Relaxed point defects in CaPt3O6 (Cmmm)

Each is one defect in a periodic cell, named by the atoms that it adds and removes. Nearby atoms may have rearranged, and its site needn't be the most stable one. Unless it was free, the lattice is the bulk crystal's, which may come from another functional.

Pt in place of one O atom (Ca8O47Pt25, charge -1, atomic moments summing to 0.9 μB), loosely relaxed in r2SCAN:
80
Lattice="-7.2288 0 6.4563 -7.2288 0 -6.4563 0 -10.1805 0" pbc="T T T"
Ca -7.242 -10.17 -6.439
Pt -7.3 -4.658 -6.013
Pt -5.389 -2.515 -4.785
Pt -9.084 -2.44 -4.77
O -7.222 -1.613 -4.82
O -7.272 -8.563 -4.736
Pt -9.067 -7.601 -4.746
O -5.744 -6.434 -3.255
O -9.352 -8.93 -3.235
O -5.057 -8.896 -3.201
O -8.739 -6.389 -3.151
Pt -7.224 -5.078 -3.177
O -8.735 -3.759 -3.178
O -5.715 -3.776 -3.178
Ca -7.189 -0.025 -3.179
O -9.298 -1.313 -3.083
O -5.12 -1.33 -3.139
Pt -5.393 -7.639 -1.652
O -7.207 -8.527 -1.62
Pt -9.034 -7.669 -1.63
O -10.847 -6.786 -1.61
O -3.561 -6.751 -1.59
O -10.855 -3.449 -1.592
O -3.607 -3.43 -1.625
Pt -9.036 -2.579 -1.554
Pt -5.414 -2.566 -1.569
Pt -12.654 -2.542 -1.592
Pt -1.831 -2.483 -1.608
O -7.227 -1.702 -1.564
O -12.32 -8.885 -0.063
O -9.342 -8.921 -0.07
O -5.11 -8.874 -0.079
O -8.727 -6.415 -0.058
O -5.722 -6.392 -0.056
Pt -3.597 -10.139 0
O -2.121 -8.761 0.015
Ca -10.865 -5.115 -0.005
Pt -7.229 -5.109 -0.023
Ca -3.625 -5.078 0.01
O -8.754 -3.836 0.026
O -5.726 -3.799 0.025
O -9.351 -1.362 0.046
O -12.343 -1.314 0.033
O -5.077 -1.329 0.033
O -2.11 -1.228 0.023
Pt -10.841 -0.037 0.002
Ca -7.216 -0.03 -0.014
O -12.888 -3.709 0.065
O -1.631 -3.544 0.06
O -1.514 -6.061 0.485
O -7.24 -8.542 1.534
Pt -9.06 -7.676 1.508
Pt -5.421 -7.667 1.507
O -10.887 -6.775 1.528
Pt -12.706 -7.668 1.562
O -3.645 -6.747 1.634
O -10.844 -3.461 1.648
Pt -9.032 -2.604 1.63
Pt -5.43 -2.579 1.635
O -7.234 -1.713 1.577
O -3.617 -3.409 1.675
O -5.079 -9.01 2.94
O -9.361 -8.978 2.987
O -8.734 -6.483 3.118
O -5.725 -6.5 3.132
Pt -7.233 -5.157 3.201
Ca -10.825 -5.148 3.221
Ca -3.633 -5.096 3.237
O -9.331 -1.352 3.175
O -5.111 -1.365 3.22
Ca -7.235 -0.062 3.151
Pt -3.594 -0.075 3.183
Pt -10.837 -0.045 3.193
O -8.715 -3.807 3.264
O -5.753 -3.81 3.256
O -7.198 -8.663 4.731
Pt -5.322 -7.796 4.672
Pt -9.021 -7.693 4.745
O -7.23 -1.63 4.853
Pt -6.913 -6.809 6.112

O in place of one Ca atom (Ca7O49Pt24, charge +2, atomic moments summing to 3.7 μB), loosely relaxed in r2SCAN:
80
Lattice="-7.2288 0 6.4563 -7.2288 0 -6.4563 0 -10.1805 0" pbc="T T T"
O -7.229 -8.422 -4.869
O -7.229 -1.767 -4.906
Ca -7.229 -0.001 -3.445
O -9.344 -1.322 -3.259
O -5.113 -1.322 -3.259
O -9.348 -8.868 -3.246
O -5.109 -8.868 -3.246
O -8.705 -6.425 -3.219
O -5.752 -6.425 -3.219
Ca -10.831 -5.082 -3.231
Pt -7.229 -5.095 -3.237
Ca -3.626 -5.082 -3.231
O -8.707 -3.762 -3.248
O -5.751 -3.763 -3.248
O -7.229 -8.572 -1.66
O -7.229 -1.629 -1.67
Pt -9.017 -7.662 -1.617
Pt -5.441 -7.661 -1.617
Pt -12.589 -7.615 -1.581
Pt -1.868 -7.614 -1.581
O -10.814 -6.743 -1.622
O -3.644 -6.743 -1.622
O -10.832 -3.416 -1.611
O -3.625 -3.416 -1.611
Pt -12.643 -2.576 -1.611
Pt -1.813 -2.576 -1.611
Pt -9.021 -2.533 -1.637
Pt -5.436 -2.533 -1.637
O -9.363 -8.877 0.008
O -5.095 -8.877 0.008
O -12.165 -8.763 0.023
O -2.293 -8.763 0.023
O -12.931 -6.381 0.021
O -8.701 -6.443 0.017
O -5.756 -6.443 0.017
O -1.526 -6.381 0.022
Ca -10.789 -5.095 0.01
Pt -7.229 -5.1 -0.003
Ca -3.668 -5.095 0.01
O -12.952 -3.804 -0.011
O -8.704 -3.758 -0.013
O -5.753 -3.758 -0.013
O -1.505 -3.804 -0.01
O -12.225 -1.397 -0.015
O -2.232 -1.397 -0.015
O -9.376 -1.331 -0.004
O -5.081 -1.331 -0.005
Pt -10.853 -0.011 0.003
Ca -7.229 -0.007 -0.007
Pt -3.605 -0.011 0.007
Pt -9.026 -7.662 1.64
Pt -5.431 -7.662 1.641
Pt -12.642 -7.621 1.617
Pt -1.815 -7.62 1.617
O -10.828 -6.76 1.637
O -3.63 -6.76 1.638
O -10.845 -3.402 1.61
O -3.612 -3.402 1.61
Pt -12.657 -2.559 1.587
Pt -1.801 -2.559 1.587
Pt -9.031 -2.541 1.617
Pt -5.425 -2.541 1.617
O -7.228 -1.663 1.635
O -7.229 -8.57 1.675
O -8.719 -6.427 3.25
O -5.738 -6.427 3.25
Pt -7.229 -5.104 3.233
O -8.722 -3.783 3.221
O -5.736 -3.783 3.221
O -9.357 -1.332 3.244
O -5.1 -1.332 3.244
Pt -10.847 -0.009 3.222
Pt -3.611 -0.009 3.223
O -9.357 -8.867 3.271
O -5.101 -8.867 3.271
Ca -7.229 -0.045 3.367
O -7.228 -1.839 4.756
O -7.229 -8.43 4.994
O -7.229 -9.658 5.666
Pt -7.229 -5.1 6.441

O in place of one Ca atom (Ca7O49Pt24, charge -2), loosely relaxed in r2SCAN:
80
Lattice="-7.2288 0 6.4563 -7.2288 0 -6.4563 0 -10.1805 0" pbc="T T T"
O -7.231 -9.699 -5.489
O -7.231 -8.411 -4.826
O -7.23 -1.832 -4.799
Ca -7.23 -0.085 -3.384
O -9.367 -8.856 -3.292
O -5.094 -8.856 -3.294
O -8.729 -6.413 -3.256
O -5.731 -6.413 -3.254
Pt -7.23 -5.104 -3.238
O -8.73 -3.797 -3.236
O -5.731 -3.798 -3.237
O -9.364 -1.349 -3.248
O -5.096 -1.35 -3.248
O -7.23 -8.578 -1.679
Pt -9.024 -7.66 -1.659
Pt -5.435 -7.661 -1.658
O -10.813 -6.741 -1.64
O -3.647 -6.741 -1.64
O -10.833 -3.442 -1.632
O -3.628 -3.442 -1.632
Pt -12.661 -2.56 -1.595
Pt -9.03 -2.554 -1.627
Pt -5.432 -2.555 -1.627
Pt -1.8 -2.559 -1.594
O -7.231 -1.652 -1.621
O -12.268 -8.807 -0.053
O -2.193 -8.807 -0.055
O -9.345 -8.881 -0.038
O -5.116 -8.881 -0.038
O -12.934 -6.376 -0.037
O -8.7 -6.443 -0.03
O -5.76 -6.443 -0.03
O -1.527 -6.377 -0.036
Ca -10.799 -5.084 -0.026
Pt -7.23 -5.103 -0.01
Ca -3.661 -5.084 -0.026
O -12.949 -3.803 -0.01
O -8.704 -3.765 -0.007
O -5.757 -3.764 -0.006
O -1.512 -3.803 -0.01
O -12.319 -1.353 0.008
O -2.142 -1.353 0.007
O -9.356 -1.331 -0.003
O -5.105 -1.331 -0.005
Pt -10.854 -0.012 -0.025
Ca -7.231 -0.012 -0.004
Pt -3.608 -0.011 -0.017
O -7.231 -8.584 1.632
Pt -9.015 -7.658 1.592
Pt -5.446 -7.658 1.592
Pt -12.606 -7.61 1.552
Pt -1.858 -7.612 1.552
O -10.8 -6.733 1.587
O -3.662 -6.733 1.587
O -10.805 -3.443 1.592
O -3.655 -3.444 1.592
Pt -12.647 -2.59 1.594
Pt -1.814 -2.589 1.594
Pt -9.01 -2.541 1.62
Pt -5.446 -2.539 1.621
O -7.229 -1.601 1.664
O -9.355 -8.857 3.216
O -5.106 -8.857 3.216
O -8.716 -6.409 3.192
O -5.744 -6.41 3.193
Ca -10.831 -5.082 3.209
Pt -7.23 -5.092 3.2
Ca -3.63 -5.083 3.209
O -8.711 -3.77 3.225
O -5.749 -3.769 3.224
O -9.346 -1.33 3.247
O -5.114 -1.329 3.248
Pt -10.841 -0.01 3.216
Pt -3.619 -0.009 3.21
Ca -7.23 -0.006 3.474
O -7.23 -8.41 4.804
Pt -9.048 -7.609 4.818
Pt -5.412 -7.61 4.819
O -7.231 -1.722 4.901
Pt -7.231 -5.095 6.439

O in place of one Ca atom (Ca7O49Pt24, charge +1, atomic moments summing to 2.8 μB), loosely relaxed in r2SCAN:
80
Lattice="-7.2288 0 6.4563 -7.2288 0 -6.4563 0 -10.1805 0" pbc="T T T"
O -7.229 -8.426 -4.875
O -7.229 -1.738 -4.921
Ca -7.229 -0.007 -3.456
O -9.344 -1.325 -3.261
O -5.113 -1.325 -3.26
O -9.347 -8.868 -3.246
O -5.111 -8.868 -3.246
O -8.709 -6.421 -3.216
O -5.748 -6.421 -3.216
Ca -10.831 -5.081 -3.229
Pt -7.229 -5.095 -3.215
Ca -3.626 -5.082 -3.23
O -8.711 -3.767 -3.246
O -5.747 -3.768 -3.246
Pt -10.839 -0.01 -3.228
Pt -3.618 -0.01 -3.229
O -7.229 -8.571 -1.664
O -7.229 -1.63 -1.677
Pt -9.017 -7.661 -1.616
Pt -5.439 -7.662 -1.616
Pt -12.587 -7.62 -1.577
Pt -1.871 -7.62 -1.577
O -10.815 -6.743 -1.615
O -3.642 -6.743 -1.615
O -10.834 -3.415 -1.606
O -3.623 -3.416 -1.606
Pt -12.647 -2.573 -1.605
Pt -1.809 -2.574 -1.606
Pt -9.023 -2.532 -1.638
Pt -5.435 -2.533 -1.639
O -9.355 -8.876 0.01
O -5.102 -8.876 0.01
O -12.189 -8.77 0.027
O -2.269 -8.77 0.027
O -12.93 -6.381 0.02
O -8.702 -6.441 0.017
O -5.756 -6.442 0.016
O -1.527 -6.381 0.02
Ca -10.792 -5.091 0.015
Pt -7.229 -5.099 0.011
Ca -3.665 -5.091 0.014
Pt 0 -5.099 0.001
O -12.952 -3.803 -0.009
O -8.705 -3.758 -0.015
O -5.753 -3.758 -0.015
O -1.505 -3.803 -0.009
O -12.258 -1.382 -0.014
O -2.201 -1.384 -0.015
O -9.365 -1.331 -0.004
O -5.092 -1.332 -0.004
Pt -10.849 -0.011 0.007
Ca -7.229 -0.009 -0.013
Pt -3.609 -0.012 0.006
Pt -9.027 -7.66 1.64
Pt -5.431 -7.66 1.641
Pt -12.644 -7.62 1.616
Pt -1.814 -7.62 1.617
O -10.826 -6.757 1.637
O -3.632 -6.757 1.637
O -10.839 -3.423 1.612
O -3.618 -3.423 1.613
Pt -12.658 -2.558 1.587
Pt -1.799 -2.559 1.587
Pt -9.03 -2.544 1.615
Pt -5.427 -2.544 1.615
O -7.228 -1.646 1.631
O -7.229 -8.57 1.673
Pt -7.229 -5.102 3.247
O -8.726 -3.785 3.22
O -5.732 -3.785 3.22
O -9.359 -1.335 3.243
O -5.099 -1.335 3.243
O -9.356 -8.868 3.27
O -5.102 -8.868 3.27
O -8.722 -6.424 3.252
O -5.735 -6.424 3.251
Ca -7.228 -0.046 3.347
O -7.228 -1.841 4.74
O -7.229 -8.427 4.983
O -7.229 -9.666 5.623

O in place of one Ca atom (Ca7O49Pt24, charge -1, atomic moments summing to 0.9 μB), loosely relaxed in r2SCAN:
80
Lattice="-7.2288 0 6.4563 -7.2288 0 -6.4563 0 -10.1805 0" pbc="T T T"
O -7.231 -9.674 -5.615
O -7.231 -8.429 -4.976
O -7.23 -1.813 -4.754
Ca -7.23 -0.074 -3.363
O -9.359 -8.867 -3.296
O -5.101 -8.868 -3.297
O -8.726 -6.424 -3.26
O -5.735 -6.424 -3.26
Pt -7.231 -5.104 -3.243
O -8.729 -3.794 -3.236
O -5.732 -3.794 -3.236
O -9.365 -1.343 -3.244
O -5.095 -1.344 -3.244
O -7.231 -8.582 -1.696
Pt -9.027 -7.663 -1.658
Pt -5.435 -7.663 -1.659
O -10.819 -6.747 -1.646
O -3.643 -6.748 -1.647
O -10.832 -3.438 -1.63
O -3.629 -3.438 -1.63
Pt -12.661 -2.551 -1.589
Pt -9.03 -2.551 -1.625
Pt -5.431 -2.552 -1.625
Pt -1.799 -2.552 -1.589
O -7.231 -1.643 -1.628
O -12.233 -8.794 -0.054
O -2.229 -8.794 -0.054
O -9.334 -8.882 -0.035
O -5.127 -8.882 -0.036
O -12.93 -6.38 -0.031
O -8.703 -6.444 -0.029
O -5.757 -6.444 -0.03
O -1.531 -6.38 -0.031
Ca -10.798 -5.084 -0.03
Pt -7.23 -5.105 -0.012
Ca -3.662 -5.083 -0.03
Pt -0.002 -5.096 0.002
O -12.954 -3.798 -0.007
O -8.701 -3.765 -0.003
O -5.759 -3.764 -0.003
O -1.508 -3.798 -0.007
O -12.319 -1.343 0.008
O -9.349 -1.335 0.001
O -5.112 -1.335 0.001
O -2.141 -1.343 0.008
Pt -10.839 -0.016 -0.029
Ca -7.231 -0.015 0.005
Pt -3.622 -0.016 -0.027
O -7.23 -8.572 1.648
Pt -9.017 -7.661 1.595
Pt -5.444 -7.661 1.595
Pt -12.591 -7.622 1.554
Pt -1.87 -7.622 1.554
O -10.816 -6.746 1.595
O -3.645 -6.746 1.595
O -10.816 -3.44 1.587
O -3.644 -3.439 1.587
Pt -12.644 -2.576 1.592
Pt -1.817 -2.575 1.592
Pt -9.017 -2.539 1.627
Pt -5.442 -2.539 1.627
O -7.23 -1.613 1.675
O -9.35 -8.862 3.22
O -5.111 -8.862 3.22
O -8.717 -6.413 3.197
O -5.743 -6.413 3.197
Ca -10.832 -5.076 3.212
Pt -7.23 -5.093 3.206
Ca -3.628 -5.075 3.213
O -8.711 -3.771 3.227
O -5.748 -3.77 3.227
Pt -10.838 -0.012 3.209
Pt -3.622 -0.011 3.208
O -9.343 -1.327 3.253
O -5.116 -1.326 3.253
Ca -7.23 -0.013 3.466
Pt -9.047 -7.617 4.823
Pt -5.414 -7.617 4.823
O -7.231 -8.43 4.868
O -7.23 -1.709 4.942

O in place of one Pt atom (Ca8O49Pt23, charge -2), loosely relaxed in r2SCAN:
80
Lattice="-7.2288 0 6.4563 -7.2288 0 -6.4563 0 -10.1805 0" pbc="T T T"
Pt -5.445 -7.608 -4.857
O -7.212 -1.642 -4.851
O -7.242 -8.516 -4.818
Pt -9.045 -7.635 -4.833
Pt -9.023 -2.532 -4.842
O -8.721 -3.78 -3.271
O -9.345 -8.859 -3.212
O -5.102 -8.857 -3.248
O -8.728 -6.404 -3.24
O -5.727 -6.399 -3.168
Ca -10.833 -5.1 -3.232
Pt -7.225 -5.094 -3.213
Ca -3.612 -5.099 -3.226
O -5.721 -3.792 -3.18
O -9.329 -1.323 -3.204
O -5.087 -1.328 -3.211
Pt -10.829 -0.002 -3.232
Ca -7.19 -0.005 -3.219
O -7.233 -8.535 -1.611
Pt -5.424 -7.651 -1.608
Pt -9.041 -7.639 -1.586
O -3.621 -6.752 -1.603
O -10.85 -6.739 -1.605
O -10.83 -3.454 -1.619
O -3.599 -3.435 -1.606
Pt -9.004 -2.576 -1.598
Pt -5.406 -2.548 -1.602
O -7.209 -1.668 -1.616
O -11.35 -0.481 -0.083
Ca -14.448 -10.117 -0.004
O -5.129 -8.894 -0.001
O -2.125 -8.86 -0.004
O -12.376 -8.76 0.002
O -9.409 -8.818 -0.001
O -12.979 -6.381 0.001
O -8.725 -6.405 0.003
O -5.728 -6.431 0.004
O -1.499 -6.412 0.002
Ca -10.858 -5.093 -0.001
Pt -7.218 -5.111 0.001
Ca -3.608 -5.094 -0.001
Pt -0.011 -5.077 -0.001
O -12.971 -3.767 -0.009
O -8.71 -3.812 -0.004
O -5.721 -3.787 -0.007
O -1.496 -3.753 -0.006
O -9.3 -1.433 0.007
O -12.421 -1.316 -0.029
O -5.111 -1.309 0.002
O -2.103 -1.297 0
Ca -7.442 -0.003 0
Pt -3.619 -0.002 0
O -7.233 -8.533 1.606
Pt -5.423 -7.652 1.61
Pt -9.042 -7.639 1.585
O -3.621 -6.752 1.605
O -10.851 -6.737 1.609
O -10.827 -3.455 1.612
O -3.596 -3.435 1.601
Pt -12.64 -2.562 1.62
Pt -9.002 -2.579 1.6
Pt -5.405 -2.549 1.596
O -7.207 -1.67 1.617
O -9.346 -8.861 3.201
O -5.102 -8.86 3.238
O -8.728 -6.408 3.243
O -5.721 -6.397 3.177
Pt -7.225 -5.098 3.219
O -5.723 -3.794 3.169
O -9.331 -1.324 3.208
O -5.087 -1.33 3.211
Pt -10.831 -0.001 3.229
Ca -7.191 -0.005 3.214
O -8.725 -3.79 3.267
O -7.242 -8.516 4.81
Pt -9.045 -7.636 4.831
Pt -5.422 -2.571 4.82
Pt -9.028 -2.534 4.839
O -7.218 -1.648 4.841
Pt -5.441 -7.613 4.857

O in place of one Pt atom (Ca8O49Pt23, charge -1, atomic moments summing to 0.9 μB), loosely relaxed in r2SCAN:
80
Lattice="-7.2288 0 6.4563 -7.2288 0 -6.4563 0 -10.1805 0" pbc="T T T"
O -7.212 -1.643 -4.854
O -7.246 -8.516 -4.816
Pt -5.412 -2.559 -4.821
Pt -9.025 -2.535 -4.844
O -8.711 -3.771 -3.258
Pt -10.831 -10.179 -3.219
O -9.351 -8.854 -3.216
O -5.102 -8.861 -3.248
O -8.724 -6.403 -3.24
O -5.726 -6.409 -3.208
Ca -10.825 -5.109 -3.231
Pt -7.223 -5.094 -3.246
O -5.722 -3.783 -3.219
O -9.336 -1.322 -3.21
O -5.091 -1.324 -3.217
Ca -7.203 0 -3.219
O -7.23 -8.529 -1.616
Pt -12.666 -7.632 -1.598
Pt -9.039 -7.638 -1.587
Pt -5.424 -7.646 -1.615
O -10.851 -6.746 -1.604
O -3.621 -6.745 -1.606
O -10.832 -3.454 -1.62
O -3.602 -3.433 -1.617
Pt -9.015 -2.571 -1.604
Pt -5.411 -2.547 -1.608
O -7.217 -1.668 -1.615
Ca -7.441 -10.167 -0.003
Ca -0.017 -10.116 -0.003
O -5.129 -8.881 -0.003
O -2.136 -8.857 -0.004
O -12.424 -8.806 -0.002
O -9.399 -8.81 -0.001
O -12.981 -6.394 0.001
O -8.717 -6.405 0.001
O -5.728 -6.425 0.001
O -1.499 -6.41 0.001
Ca -10.854 -5.107 -0.002
Pt -7.215 -5.105 -0.004
Ca -3.61 -5.09 -0.002
Pt -0.01 -5.081 -0.003
O -12.967 -3.77 -0.006
O -8.712 -3.808 -0.006
O -5.723 -3.778 -0.005
O -1.495 -3.755 -0.006
O -12.343 -1.355 -0.005
O -9.327 -1.427 -0.003
O -5.114 -1.321 0
O -2.117 -1.305 0
O -11.255 -0.489 -0.014
Pt -3.628 -0.002 -0.003
O -7.23 -8.528 1.608
Pt -12.668 -7.631 1.593
Pt -9.038 -7.638 1.583
Pt -5.424 -7.644 1.611
Pt -1.817 -7.632 1.62
O -10.851 -6.747 1.604
O -3.621 -6.746 1.605
O -10.833 -3.455 1.614
O -3.602 -3.432 1.612
Pt -9.016 -2.572 1.599
Pt -5.412 -2.547 1.604
O -7.217 -1.667 1.613
O -9.351 -8.856 3.205
O -5.102 -8.86 3.235
O -8.719 -6.409 3.238
O -5.719 -6.402 3.207
Ca -10.826 -5.109 3.227
Pt -7.223 -5.094 3.24
O -5.728 -3.777 3.212
O -9.336 -1.322 3.212
O -5.091 -1.324 3.219
Pt -10.832 0 3.212
Ca -7.204 0 3.213
O -8.719 -3.778 3.253
O -7.246 -8.517 4.806
Pt -9.045 -7.632 4.832
Pt -5.413 -2.559 4.816
Pt -9.027 -2.535 4.839
O -7.213 -1.646 4.85

Ca in place of one Pt atom (Ca17O96Pt47, charge -2), loosely relaxed in r2SCAN:
160
Lattice="0 0 12.9125 -7.2288 -10.1805 6.4563 7.2288 -10.1805 6.4563" pbc="T T T"
Pt -1.798 -2.537 1.614
O 0.015 -1.655 1.614
O -1.486 -3.763 3.225
O 1.5 -3.777 3.228
O -3.597 -6.763 4.797
O 3.604 -6.732 4.839
Pt 1.806 -2.557 4.847
Pt -1.807 -2.545 4.842
O 0.001 -1.661 4.85
O -5.128 -8.962 6.246
Ca -7.201 -10.153 6.447
O -2.124 -8.852 6.435
O 5.083 -8.85 6.433
O -1.468 -6.421 6.435
Pt 0.003 -5.092 6.449
O 2.128 -8.853 6.451
O 1.486 -6.418 6.453
O -1.492 -3.771 6.452
O 1.496 -3.777 6.463
Pt 1.813 -12.72 8.07
O 0.008 -11.837 8.07
O 0.027 -8.578 8.07
Ca -5.422 -7.635 8.071
Pt -1.768 -7.621 8.071
Pt 1.808 -7.635 8.071
Pt 5.383 -7.65 8.071
O 3.588 -6.693 8.071
O -3.468 -6.631 8.071
Pt 1.802 -2.551 8.071
O -0.007 -1.661 8.071
Ca -3.606 -15.267 9.685
Ca 3.606 -15.27 9.684
O -1.502 -13.95 9.688
O 1.494 -13.939 9.68
O -5.088 -11.53 9.699
O -2.093 -11.503 9.67
O 2.119 -11.494 9.678
O 5.107 -11.5 9.689
Ca -7.202 -10.153 9.694
Ca -0.01 -10.184 9.684
Pt 3.612 -10.179 9.693
O -2.123 -8.852 9.704
O 2.129 -8.853 9.688
O 5.083 -8.85 9.706
O -1.468 -6.421 9.708
O 1.487 -6.418 9.69
Pt 0.003 -5.092 9.696
O -1.493 -3.772 9.687
O 1.497 -3.777 9.677
Pt -3.606 -10.2 9.767
O -5.127 -8.962 9.894
O -3.614 -13.619 11.296
O 3.615 -13.61 11.291
Pt -1.807 -12.726 11.298
Pt 1.809 -12.714 11.294
O 0.001 -11.832 11.301
O 0.011 -8.539 11.302
Pt -1.796 -7.642 11.311
Pt 1.808 -7.635 11.301
Pt 5.412 -7.628 11.312
O -3.596 -6.763 11.344
O 3.604 -6.732 11.303
Pt 1.806 -2.557 11.295
Pt -1.807 -2.545 11.299
O 0.001 -1.66 11.291
Pt -5.421 -7.635 11.365
O 1.514 -16.489 12.703
Pt -0.007 -15.251 12.831
O -1.49 -16.599 12.894
Ca -3.604 -15.267 12.913
Ca 3.588 -15.299 12.904
O -1.521 -13.948 12.927
O 1.474 -13.921 12.898
O -5.107 -11.512 12.917
O -2.111 -11.501 12.909
O 2.116 -11.493 12.913
O 5.101 -11.508 12.916
Ca -7.22 -10.182 12.913
Pt -3.612 -10.195 12.936
Ca -0.008 -10.184 12.913
Pt 3.614 -10.182 12.92
O -2.121 -8.868 12.923
O 2.126 -8.857 12.915
O 5.106 -8.864 12.924
O -1.49 -6.407 12.925
O 1.489 -6.414 12.917
Pt 0.002 -5.089 12.922
O -1.485 -3.763 12.914
O 1.5 -3.778 12.91
O -5.114 -8.893 12.954
O -0.146 -18.821 14.526
O -3.622 -13.614 14.527
O 3.6 -13.615 14.527
Pt -1.817 -12.722 14.527
Pt 1.797 -12.716 14.527
Pt 5.413 -12.734 14.527
O -0.01 -11.829 14.527
O 0.004 -8.531 14.526
Pt -5.421 -7.636 14.527
Pt -1.805 -7.637 14.526
Pt 1.808 -7.635 14.527
Pt 5.42 -7.634 14.527
O -3.609 -6.747 14.527
O 3.611 -6.74 14.527
Ca -3.603 -15.267 16.141
O -1.519 -13.948 16.126
O -5.108 -11.512 16.139
O -2.111 -11.5 16.146
O 2.116 -11.493 16.143
O 5.1 -11.508 16.139
Ca -7.221 -10.182 16.14
Pt -3.613 -10.194 16.119
Ca -0.008 -10.184 16.14
Pt 3.613 -10.181 16.132
O -5.115 -8.894 16.098
O -2.121 -8.868 16.127
O 2.127 -8.857 16.137
O 5.106 -8.864 16.129
O -1.491 -6.407 16.13
O 1.489 -6.414 16.138
Pt 0.001 -5.089 16.134
O -1.49 -16.599 16.163
Pt -0.007 -15.252 16.224
Ca 3.588 -15.298 16.15
O 1.475 -13.922 16.153
O 1.514 -16.489 16.352
Pt -5.422 -7.636 17.688
Pt -1.797 -7.643 17.741
Pt 5.411 -7.628 17.742
O -0.016 -18.688 17.8
O -3.614 -13.619 17.758
O 3.614 -13.61 17.762
Pt -1.807 -12.726 17.755
Pt 1.809 -12.714 17.759
O 0.001 -11.832 17.751
O 0.011 -8.539 17.75
Pt 1.808 -7.635 17.752
Pt -3.607 -10.199 19.287
O -1.492 -16.583 19.383
O 1.501 -16.558 19.413
Ca -3.606 -15.267 19.369
Pt -0.001 -15.257 19.392
Ca 3.607 -15.269 19.37
O -1.502 -13.951 19.363
O 1.494 -13.939 19.371
O -5.089 -11.529 19.356
O -2.094 -11.503 19.384
O 2.118 -11.493 19.377
O 5.108 -11.499 19.367
Ca -0.011 -10.184 19.369
Pt 3.612 -10.179 19.359
O -0.005 -18.704 20.983
O -3.604 -13.622 20.983
O 3.622 -13.61 20.983
Pt -5.411 -12.735 20.983
Pt -1.797 -12.729 20.983
O -1.493 -16.583 22.587
O 1.5 -16.559 22.556
Pt -0.001 -15.257 22.575
O -0.017 -18.688 24.166
